Relaxed structures from a DFT study of S at the coincidence interface of Mo(110) with TiN(001)

They can include metastable forms and reference structures, such as a clean host or a free molecule. Learned potentials proposed many of the starting structures, and made any amorphous part.

A slab (Mo70N40STi40), relaxed in r2SCAN with the first 32 atoms held:
151
Lattice="8.1857 0 0 1.819 10.29 0 0 0 33.25" pbc="T T F"
N 4.089 0.005 12.863
N 6.086 2.062 12.922
N 3.911 8.238 12.922
N 8.182 0.005 13.041
Ti 6.168 0.064 13.035
Ti 4.034 2.011 12.991
Ti 6.02 4.098 13.034
Ti 3.977 6.202 13.034
Ti 5.963 8.289 12.991
Ti 3.829 10.236 13.035
N 2.019 2.01 13.082
Ti 8.172 2.113 13.133
N 4.009 4.092 13.115
N 8.086 4.113 13.121
Ti 1.993 4.152 13.093
Ti 8.005 6.148 13.093
N 1.911 6.187 13.121
N 5.988 6.208 13.115
Ti 1.825 8.187 13.133
N 7.979 8.29 13.082
Mo 4.084 3.924 15.32
Mo 5.913 6.376 15.32
Mo 2.296 1.404 15.428
Mo 7.701 8.896 15.428
Mo 7.676 1.217 15.636
Mo 5.024 1.285 15.592
Mo 6.889 3.854 15.612
Mo 3.108 6.446 15.612
Mo 4.973 9.015 15.592
Mo 2.321 9.083 15.636
Mo 1.295 3.851 15.683
Mo 8.702 6.449 15.683
N 2.042 0.005 6.499
N 6.136 0.005 6.499
N 4.043 2.067 6.505
N 8.138 2.067 6.509
N 1.952 4.123 6.532
N 6.045 4.124 6.524
N 3.952 6.176 6.524
N 8.045 6.177 6.532
N 1.859 8.233 6.509
N 5.954 8.233 6.505
Ti 4.089 0.005 6.67
Ti 8.182 0.005 6.69
Ti 1.997 2.068 6.703
Ti 6.091 2.07 6.685
Ti 3.998 4.125 6.713
Ti 8.091 4.125 6.714
Ti 1.906 6.175 6.714
Ti 5.999 6.176 6.712
Ti 3.906 8.231 6.685
Ti 8 8.232 6.703
Ti 2.038 0.005 8.713
N 4.089 0.005 8.677
Ti 6.14 0.005 8.713
N 8.182 0.005 8.716
N 1.997 2.065 8.735
Ti 4.042 2.066 8.723
N 6.092 2.065 8.701
Ti 8.14 2.064 8.722
Ti 1.952 4.121 8.746
Ti 6.044 4.125 8.739
N 8.092 4.122 8.747
N 1.906 6.178 8.747
Ti 3.953 6.175 8.739
Ti 8.045 6.179 8.746
Ti 1.857 8.236 8.722
N 3.905 8.235 8.701
Ti 5.955 8.234 8.722
N 8.001 8.235 8.735
N 3.998 4.122 8.751
N 6 6.178 8.752
Ti 4.089 0.005 10.83
Ti 6.102 2.06 10.843
Ti 3.895 8.24 10.843
N 2.038 0.005 10.872
N 6.14 0.005 10.872
Ti 8.182 0.005 10.861
Ti 1.989 2.057 10.879
N 4.042 2.064 10.872
N 8.141 2.062 10.904
N 1.951 4.12 10.932
Ti 3.994 4.117 10.908
N 6.047 4.125 10.903
Ti 8.098 4.113 10.885
Ti 1.9 6.187 10.885
N 3.951 6.176 10.903
Ti 6.003 6.183 10.909
N 8.047 6.18 10.932
N 1.856 8.238 10.904
N 5.956 8.236 10.872
Ti 8.008 8.243 10.879
Mo 4.093 0.006 17.676
Mo 3.179 2.601 17.726
Mo 5.882 2.581 17.711
Mo 5.001 5.152 17.71
Mo 4.119 7.723 17.711
Mo 6.821 7.702 17.728
Mo 1.369 0.046 17.78
Mo 0.462 2.553 17.788
Mo 2.307 5.146 17.767
Mo 7.696 5.157 17.768
Mo 9.538 7.751 17.789
Mo 8.633 10.256 17.779
Mo 2.3 1.281 19.975
Mo 4.997 1.295 19.98
Mo 7.711 1.294 19.986
Mo 1.364 3.86 19.979
Mo 4.106 3.861 19.971
Mo 6.822 3.869 19.969
Mo 3.186 6.439 19.971
Mo 5.899 6.446 19.97
Mo 8.645 6.449 19.973
Mo 2.293 9.013 19.992
Mo 5.007 9.009 19.977
Mo 7.706 9.023 19.981
Mo 1.359 0.015 22.204
Mo 6.819 0.012 22.217
Mo 0.475 2.581 22.189
Mo 3.185 2.578 22.214
Mo 5.89 2.558 22.212
Mo 2.281 5.172 22.176
Mo 5.007 5.156 22.187
Mo 7.723 5.151 22.182
Mo 4.126 7.748 22.22
Mo 6.829 7.72 22.209
Mo 9.543 7.729 22.199
Mo 4.093 0.009 22.262
Mo 2.281 1.272 24.448
Mo 7.723 1.317 24.405
Mo 1.346 3.88 24.418
Mo 4.08 3.877 24.394
Mo 6.856 3.884 24.358
Mo 3.183 6.433 24.391
Mo 8.671 6.442 24.421
Mo 2.305 8.997 24.436
Mo 7.719 9.029 24.45
Mo 5.009 1.339 24.538
Mo 5.895 6.435 24.471
Mo 4.997 8.987 24.465
Mo 6.916 0.01 26.54
Mo 0.474 2.6 26.54
Mo 3.047 2.587 26.519
Mo 1.435 7.7 26.515
Mo 1.126 0.096 26.599
Mo 5.528 3.997 26.625
Mo 2.38 5.118 26.552
Mo 7.728 5.278 26.586
Mo 7.007 7.72 26.556
Mo 4.66 6.353 26.76
S 5.168 1.593 27.261

A slab (Mo70N40STi40), relaxed in r2SCAN with the first 32 atoms held:
151
Lattice="8.1857 0 0 1.819 10.29 0 0 0 33.25" pbc="T T F"
N 4.089 0.005 12.863
N 6.086 2.062 12.922
N 3.911 8.238 12.922
N 8.182 0.005 13.041
Ti 6.168 0.064 13.035
Ti 4.034 2.011 12.991
Ti 6.02 4.098 13.034
Ti 3.977 6.202 13.034
Ti 5.963 8.289 12.991
Ti 3.829 10.236 13.035
N 2.019 2.01 13.082
Ti 8.172 2.113 13.133
N 4.009 4.092 13.115
N 8.086 4.113 13.121
Ti 1.993 4.152 13.093
Ti 8.005 6.148 13.093
N 1.911 6.187 13.121
N 5.988 6.208 13.115
Ti 1.825 8.187 13.133
N 7.979 8.29 13.082
Mo 4.084 3.924 15.32
Mo 5.913 6.376 15.32
Mo 2.296 1.404 15.428
Mo 7.701 8.896 15.428
Mo 7.676 1.217 15.636
Mo 5.024 1.285 15.592
Mo 6.889 3.854 15.612
Mo 3.108 6.446 15.612
Mo 4.973 9.015 15.592
Mo 2.321 9.083 15.636
Mo 1.295 3.851 15.683
Mo 8.702 6.449 15.683
N 2.042 0.005 6.499
N 6.136 0.005 6.499
N 4.043 2.067 6.505
N 8.138 2.067 6.509
N 1.952 4.123 6.532
N 6.045 4.124 6.524
N 3.952 6.176 6.524
N 8.045 6.177 6.532
N 1.859 8.233 6.509
N 5.954 8.233 6.505
Ti 4.089 0.005 6.669
Ti 8.182 0.005 6.69
Ti 1.997 2.068 6.703
Ti 6.091 2.07 6.685
Ti 3.998 4.125 6.713
Ti 8.091 4.125 6.714
Ti 1.906 6.175 6.714
Ti 5.999 6.176 6.713
Ti 3.906 8.231 6.685
Ti 8 8.232 6.703
Ti 2.038 0.005 8.713
N 4.089 0.005 8.676
Ti 6.14 0.005 8.714
N 8.182 0.005 8.716
N 1.997 2.065 8.735
Ti 4.042 2.066 8.722
N 6.092 2.065 8.701
Ti 8.14 2.064 8.722
Ti 1.952 4.121 8.747
Ti 6.044 4.125 8.739
N 8.092 4.122 8.747
N 1.906 6.178 8.747
Ti 3.953 6.175 8.739
Ti 8.045 6.179 8.747
Ti 1.857 8.236 8.722
N 3.905 8.235 8.701
Ti 5.955 8.234 8.722
N 8.001 8.235 8.735
N 3.998 4.122 8.751
N 6 6.178 8.752
Ti 4.089 0.005 10.83
Ti 6.102 2.06 10.843
Ti 3.895 8.24 10.843
N 2.038 0.005 10.872
N 6.14 0.005 10.872
Ti 8.182 0.005 10.861
Ti 1.989 2.057 10.878
N 4.042 2.064 10.872
N 8.141 2.062 10.904
N 1.95 4.12 10.932
Ti 3.994 4.117 10.908
N 6.047 4.125 10.903
Ti 8.098 4.113 10.885
Ti 1.899 6.186 10.885
N 3.951 6.176 10.903
Ti 6.003 6.183 10.908
N 8.047 6.18 10.932
N 1.856 8.238 10.904
N 5.956 8.236 10.872
Ti 8.008 8.243 10.879
Mo 4.089 0.007 17.676
Mo 3.177 2.603 17.727
Mo 5.879 2.583 17.713
Mo 4.999 5.152 17.712
Mo 4.119 7.722 17.713
Mo 6.821 7.702 17.727
Mo 1.368 0.048 17.776
Mo 0.459 2.554 17.791
Mo 2.303 5.146 17.768
Mo 7.695 5.159 17.768
Mo 9.538 7.751 17.791
Mo 8.63 10.257 17.776
Mo 2.295 1.286 19.974
Mo 4.998 1.3 19.974
Mo 7.711 1.295 19.986
Mo 1.358 3.861 19.979
Mo 4.099 3.867 19.975
Mo 6.816 3.871 19.973
Mo 3.182 6.438 19.973
Mo 5.899 6.442 19.975
Mo 8.64 6.447 19.979
Mo 2.287 9.014 19.986
Mo 4.999 9.009 19.974
Mo 7.703 9.022 19.975
Mo 1.356 0.008 22.207
Mo 4.089 0.011 22.243
Mo 6.822 0.013 22.207
Mo 0.46 2.584 22.205
Mo 3.184 2.593 22.207
Mo 5.89 2.574 22.198
Mo 7.722 5.144 22.198
Mo 2.275 5.167 22.198
Mo 4.999 5.155 22.2
Mo 4.107 7.737 22.198
Mo 6.813 7.718 22.207
Mo 9.537 7.727 22.205
Mo 2.23 1.309 24.405
Mo 7.671 1.316 24.438
Mo 1.342 3.874 24.444
Mo 4.101 3.86 24.439
Mo 6.817 3.869 24.395
Mo 3.179 6.444 24.394
Mo 8.655 6.438 24.444
Mo 5.896 6.453 24.439
Mo 2.326 8.997 24.438
Mo 7.766 9.004 24.406
Mo 4.973 1.293 24.508
Mo 5.024 9.021 24.508
S 4.091 0.013 26.54
Mo 1.282 0.144 26.504
Mo 3.099 2.497 26.506
Mo 8.628 2.623 26.521
Mo 1.369 7.691 26.52
Mo 6.899 7.814 26.506
Mo 8.714 10.171 26.503
Mo 2.319 5.112 26.578
Mo 7.677 5.201 26.577
Mo 5.402 4.037 26.766
Mo 4.593 6.277 26.765

A slab (Mo70N40STi40), relaxed in r2SCAN with the first 32 atoms held:
151
Lattice="8.1857 0 0 1.819 10.29 0 0 0 33.25" pbc="T T F"
N 4.089 0.005 12.863
N 6.086 2.062 12.922
N 3.911 8.238 12.922
N 8.182 0.005 13.041
Ti 6.168 0.064 13.035
Ti 4.034 2.011 12.991
Ti 6.02 4.098 13.034
Ti 3.977 6.202 13.034
Ti 5.963 8.289 12.991
Ti 3.829 10.236 13.035
N 2.019 2.01 13.082
Ti 8.172 2.113 13.133
N 4.009 4.092 13.115
N 8.086 4.113 13.121
Ti 1.993 4.152 13.093
Ti 8.005 6.148 13.093
N 1.911 6.187 13.121
N 5.988 6.208 13.115
Ti 1.825 8.187 13.133
N 7.979 8.29 13.082
Mo 4.084 3.924 15.32
Mo 5.913 6.376 15.32
Mo 2.296 1.404 15.428
Mo 7.701 8.896 15.428
Mo 7.676 1.217 15.636
Mo 5.024 1.285 15.592
Mo 6.889 3.854 15.612
Mo 3.108 6.446 15.612
Mo 4.973 9.015 15.592
Mo 2.321 9.083 15.636
Mo 1.295 3.851 15.683
Mo 8.702 6.449 15.683
S 4.089 0.004 3.88
Ti 4.089 0.005 6.008
N 8.138 2.058 6.516
N 1.955 4.121 6.535
N 6.042 4.12 6.529
N 3.955 6.18 6.529
N 8.042 6.179 6.535
N 1.859 8.242 6.516
N 2.05 0.006 6.559
N 6.128 0.004 6.559
N 4.044 2.058 6.561
N 5.953 8.242 6.561
Ti 8.182 0.005 6.675
Ti 2.01 2.053 6.69
Ti 6.08 2.057 6.673
Ti 3.997 4.132 6.7
Ti 8.094 4.12 6.702
Ti 1.903 6.18 6.702
Ti 6 6.168 6.7
Ti 3.917 8.243 6.673
Ti 7.987 8.247 6.69
Ti 2.083 0.003 8.709
N 4.089 0.005 8.727
Ti 6.095 0.007 8.709
N 8.182 0.005 8.694
Ti 4.044 2.026 8.715
N 1.997 2.063 8.723
N 6.094 2.063 8.693
Ti 8.141 2.053 8.713
Ti 1.958 4.119 8.735
N 3.999 4.113 8.738
Ti 6.039 4.119 8.729
N 8.091 4.119 8.737
N 1.906 6.181 8.737
Ti 3.958 6.181 8.729
N 5.998 6.187 8.738
Ti 8.039 6.181 8.735
Ti 1.856 8.248 8.712
N 3.903 8.237 8.693
N 8.001 8.237 8.723
Ti 5.953 8.274 8.715
Ti 6.101 2.058 10.834
Ti 3.896 8.242 10.834
N 2.04 0.004 10.874
Ti 4.089 0.005 10.869
N 6.138 0.006 10.874
Ti 8.182 0.005 10.862
Ti 1.99 2.053 10.864
N 4.042 2.062 10.874
N 8.142 2.062 10.902
N 1.951 4.12 10.926
Ti 3.994 4.118 10.9
N 6.047 4.125 10.899
Ti 8.098 4.11 10.872
Ti 1.899 6.19 10.872
N 3.951 6.175 10.899
Ti 6.004 6.182 10.9
N 8.046 6.18 10.927
N 1.856 8.238 10.902
N 5.955 8.238 10.874
Ti 8.008 8.248 10.864
Mo 4.089 0.005 17.676
Mo 3.176 2.6 17.727
Mo 5.879 2.579 17.711
Mo 4.998 5.15 17.711
Mo 4.118 7.721 17.711
Mo 6.821 7.7 17.727
Mo 1.367 0.045 17.778
Mo 0.459 2.551 17.788
Mo 2.304 5.143 17.767
Mo 7.693 5.157 17.767
Mo 9.538 7.75 17.788
Mo 8.63 10.255 17.778
Mo 2.294 1.281 19.977
Mo 4.994 1.294 19.978
Mo 7.707 1.29 19.986
Mo 1.357 3.857 19.975
Mo 4.102 3.86 19.971
Mo 6.817 3.865 19.973
Mo 3.18 6.435 19.973
Mo 5.895 6.441 19.971
Mo 8.64 6.444 19.975
Mo 2.29 9.011 19.986
Mo 5.003 9.006 19.979
Mo 7.703 9.019 19.977
Mo 1.355 0.011 22.21
Mo 6.823 0 22.21
Mo 0.462 2.578 22.2
Mo 3.175 2.585 22.21
Mo 5.884 2.557 22.211
Mo 7.719 5.139 22.184
Mo 2.278 5.162 22.184
Mo 4.999 5.151 22.195
Mo 4.114 7.745 22.211
Mo 6.822 7.716 22.21
Mo 9.536 7.723 22.199
Mo 4.089 0.006 22.25
Mo 2.282 1.272 24.448
Mo 7.692 1.314 24.429
Mo 1.339 3.867 24.419
Mo 4.105 3.856 24.437
Mo 6.824 3.876 24.384
Mo 3.172 6.425 24.384
Mo 5.891 6.445 24.438
Mo 8.658 6.435 24.419
Mo 2.305 8.988 24.429
Mo 7.715 9.029 24.448
Mo 4.991 1.313 24.473
Mo 5.006 8.988 24.474
Mo 3.044 2.579 26.509
Mo 8.609 2.617 26.516
Mo 1.387 7.687 26.516
Mo 6.952 7.726 26.51
Mo 1.165 0.109 26.578
Mo 2.333 5.091 26.56
Mo 7.664 5.213 26.561
Mo 8.831 10.192 26.579
Mo 5.408 4.018 26.75
Mo 4.588 6.288 26.751
